Relaxed structures from a DFT study of Al at the Σ5 (210)[001] symmetric tilt grain boundary in fcc Rh

They can include metastable forms and reference structures, such as a clean host or a free molecule. Learned potentials proposed many of the starting structures, and made any amorphous part.

A bicrystal and its third vector (AlRh149), relaxed in r2SCAN:
150
Lattice="9.5015 -4.2492 0.0004 0 8.4984 -0.0007 0 -0.0022 26.2218" pbc="T T T"
Rh 6.653 -1.628 1.147
Rh 0.95 2.623 1.148
Rh 4.749 2.621 1.146
Rh 8.553 2.618 1.148
Rh 2.849 6.868 1.148
Rh 8.552 -3.361 1.783
Rh 2.85 0.889 1.783
Rh 6.651 0.889 1.783
Rh 0.95 5.137 1.797
Rh 4.751 5.138 1.783
Rh 4.751 -0.81 2.693
Rh 8.551 -0.813 2.699
Rh 2.851 3.436 2.699
Rh 6.651 3.439 2.693
Rh 0.95 7.686 2.696
Rh 6.65 -2.531 3.578
Rh 0.95 1.715 3.574
Rh 4.752 1.718 3.577
Rh 8.551 1.718 3.579
Rh 2.85 5.967 3.579
Rh 2.85 0.037 4.376
Rh 6.652 0.036 4.376
Rh 0.95 4.282 4.386
Rh 4.75 4.285 4.376
Rh 8.551 4.287 4.376
Rh 4.75 -1.668 5.244
Rh 6.652 2.582 5.243
Rh 0.95 6.832 5.249
Rh 8.548 -1.67 5.251
Rh 2.854 2.58 5.251
Rh 0.95 0.891 6.133
Rh 4.748 0.887 6.121
Rh 8.55 0.884 6.13
Rh 2.851 5.134 6.13
Rh 6.654 5.136 6.121
Rh 2.848 -0.798 6.91
Rh 6.648 -0.8 6.916
Rh 4.754 3.449 6.916
Rh 0.95 3.451 6.904
Rh 8.554 3.452 6.909
Rh 8.556 -2.501 7.805
Rh 2.846 1.749 7.804
Rh 6.654 1.753 7.786
Rh 0.95 6 7.796
Rh 4.747 6.002 7.786
Rh 4.761 0.043 8.642
Rh 6.64 4.292 8.642
Rh 8.546 0.042 8.671
Rh 0.95 0.057 8.682
Rh 2.855 4.292 8.671
Rh 6.654 -1.642 9.459
Rh 0.95 2.62 9.469
Rh 4.747 2.607 9.459
Rh 8.553 2.619 9.455
Rh 2.849 6.868 9.455
Rh 6.636 0.907 10.331
Rh 4.766 5.156 10.331
Rh 8.561 -3.364 10.379
Rh 2.84 0.885 10.379
Rh 0.95 5.116 10.351
Rh 4.752 -0.807 11.244
Rh 6.65 3.442 11.243
Rh 0.95 7.669 11.237
Rh 8.531 -0.807 11.251
Rh 2.87 3.442 11.251
Al 0.95 1.757 11.843
Rh 6.653 -2.526 11.896
Rh 4.749 1.723 11.895
Rh 8.54 1.724 11.891
Rh 2.862 5.973 11.891
Rh 2.853 -0.009 13.086
Rh 6.638 -0.008 13.083
Rh 0.95 4.194 13.069
Rh 4.764 4.241 13.083
Rh 8.549 4.241 13.085
Rh 0.95 1.618 14.197
Rh 6.648 -2.607 14.259
Rh 4.754 1.642 14.259
Rh 8.551 1.629 14.254
Rh 2.851 5.879 14.254
Rh 4.749 -0.882 14.895
Rh 8.552 -0.886 14.877
Rh 2.85 3.363 14.876
Rh 6.653 3.368 14.895
Rh 0.95 7.615 14.878
Rh 8.558 -3.433 15.783
Rh 2.843 0.816 15.782
Rh 6.648 0.819 15.804
Rh 0.95 5.058 15.793
Rh 4.754 5.068 15.804
Rh 6.65 -1.71 16.683
Rh 0.95 2.538 16.677
Rh 4.752 2.539 16.683
Rh 8.555 2.538 16.681
Rh 2.847 6.787 16.681
Rh 0.95 -0.027 17.474
Rh 4.746 -0.028 17.479
Rh 8.551 -0.032 17.471
Rh 2.851 4.217 17.471
Rh 6.656 4.221 17.479
Rh 8.552 -2.575 18.345
Rh 2.85 1.674 18.344
Rh 0.95 5.922 18.348
Rh 6.652 1.674 18.35
Rh 4.75 5.924 18.35
Rh 2.849 -0.88 19.229
Rh 6.649 -0.88 19.23
Rh 0.95 3.366 19.219
Rh 4.753 3.37 19.229
Rh 8.552 3.369 19.229
Rh 0.95 0.806 20.009
Rh 4.749 0.806 20.01
Rh 8.551 0.804 20.007
Rh 2.851 5.053 20.007
Rh 6.652 5.055 20.01
Rh 4.751 -1.746 20.896
Rh 8.551 -1.747 20.894
Rh 2.85 2.502 20.894
Rh 6.651 2.503 20.895
Rh 0.95 6.752 20.893
Rh 2.85 -0.044 21.765
Rh 6.65 -0.043 21.766
Rh 0.95 4.203 21.756
Rh 4.751 4.206 21.765
Rh 8.551 4.205 21.765
Rh 6.652 -2.61 22.559
Rh 0.95 1.639 22.557
Rh 4.75 1.639 22.558
Rh 8.551 1.638 22.557
Rh 2.85 5.887 22.557
Rh 4.75 -0.885 23.448
Rh 8.551 -0.886 23.444
Rh 2.85 3.363 23.443
Rh 6.652 3.364 23.447
Rh 0.95 7.611 23.445
Rh 0.95 5.068 24.347
Rh 8.553 -3.431 24.352
Rh 2.848 0.818 24.352
Rh 6.651 0.819 24.353
Rh 4.751 5.068 24.353
Rh 6.653 -1.717 25.001
Rh 0.95 2.534 25
Rh 4.749 2.533 25
Rh 8.553 2.532 25
Rh 2.849 6.781 25
Rh 0.95 0.007 26.186
Rh 4.75 0.009 26.189
Rh 8.554 0.011 26.188
Rh 2.848 4.26 26.188
Rh 6.652 4.258 26.189

A bicrystal and its third vector (AlRh59), relaxed in r2SCAN:
60
Lattice="5.7009 -4.2492 -0.0036 1.9003 4.2492 0.0006 -0.0105 0.0083 26.1803" pbc="T T T"
Rh 2.85 -1.584 1.148
Rh 6.652 -1.584 1.146
Rh 4.752 -3.328 1.786
Rh 2.851 0.923 1.783
Rh 4.75 -0.775 2.689
Rh 2.852 3.474 2.699
Rh 0.949 1.756 3.571
Rh 4.754 1.758 3.572
Rh 2.85 0.079 4.381
Rh 6.653 0.075 4.381
Rh 4.75 -1.628 5.24
Rh 2.854 2.625 5.252
Rh 0.955 0.927 6.127
Rh 4.749 0.934 6.117
Rh 2.865 -0.758 6.922
Rh 6.643 -0.75 6.899
Rh 4.758 -2.469 7.799
Rh 2.845 1.798 7.791
Rh 4.76 0.071 8.638
Rh 0.949 0.093 8.676
Rh 2.846 -1.59 9.458
Rh 6.657 -1.597 9.456
Rh 2.852 0.94 10.349
Rh 4.758 -3.334 10.382
Rh 4.733 -0.767 11.235
Rh 2.875 3.486 11.224
Al 0.953 1.804 11.828
Rh 4.75 1.774 11.883
Rh 6.634 -0.054 13.063
Rh 2.84 -0.003 13.09
Rh 0.93 1.601 14.173
Rh 4.729 1.616 14.237
Rh 4.732 -0.903 14.843
Rh 2.828 3.35 14.836
Rh 4.739 -3.461 15.747
Rh 2.825 0.798 15.761
Rh 2.83 -1.732 16.649
Rh 6.632 -1.732 16.641
Rh 0.929 -0.054 17.435
Rh 4.731 -0.053 17.432
Rh 4.731 -2.598 18.309
Rh 2.83 1.65 18.314
Rh 2.831 -0.905 19.19
Rh 6.629 -0.907 19.181
Rh 0.928 0.779 19.968
Rh 4.731 0.78 19.97
Rh 4.73 -1.77 20.855
Rh 2.83 2.48 20.859
Rh 2.829 -0.067 21.728
Rh 6.63 -0.071 21.72
Rh 0.928 1.614 22.517
Rh 4.73 1.615 22.517
Rh 4.73 -0.905 23.405
Rh 2.828 3.344 23.41
Rh 4.729 -3.451 24.314
Rh 2.829 0.798 24.318
Rh 2.83 -1.749 24.964
Rh 6.628 -1.748 24.962
Rh 0.928 0.028 26.158
Rh 4.733 0.033 26.159

A bicrystal and its third vector (AlRh29), relaxed in r2SCAN:
30
Lattice="3.8006 0 -0.0001 -1.9003 4.2492 -0.0052 -0.0004 -0.0323 26.1182" pbc="T T T"
Rh 0.948 2.686 1.153
Rh 2.849 0.94 1.79
Rh -0.952 3.496 2.696
Rh 0.949 1.778 3.567
Rh 2.849 0.1 4.391
Rh -0.952 2.647 5.248
Rh 0.949 0.955 6.119
Rh 0.949 3.522 6.927
Rh 2.849 1.811 7.794
Rh 0.949 0.097 8.649
Rh 0.949 2.676 9.478
Rh 2.849 0.942 10.382
Rh -0.952 3.537 11.204
Al 0.949 1.833 11.815
Rh 0.949 4.147 13.066
Rh 0.949 1.508 14.135
Rh -0.952 3.256 14.78
Rh 2.849 0.695 15.693
Rh 0.949 2.42 16.587
Rh -0.952 4.099 17.374
Rh 2.849 1.553 18.255
Rh 0.949 3.245 19.124
Rh 0.949 0.679 19.91
Rh -0.952 2.381 20.8
Rh 0.949 4.079 21.667
Rh 0.948 1.515 22.456
Rh -0.952 3.243 23.35
Rh 2.849 0.7 24.256
Rh 0.949 2.399 24.909
Rh -0.952 4.199 26.098
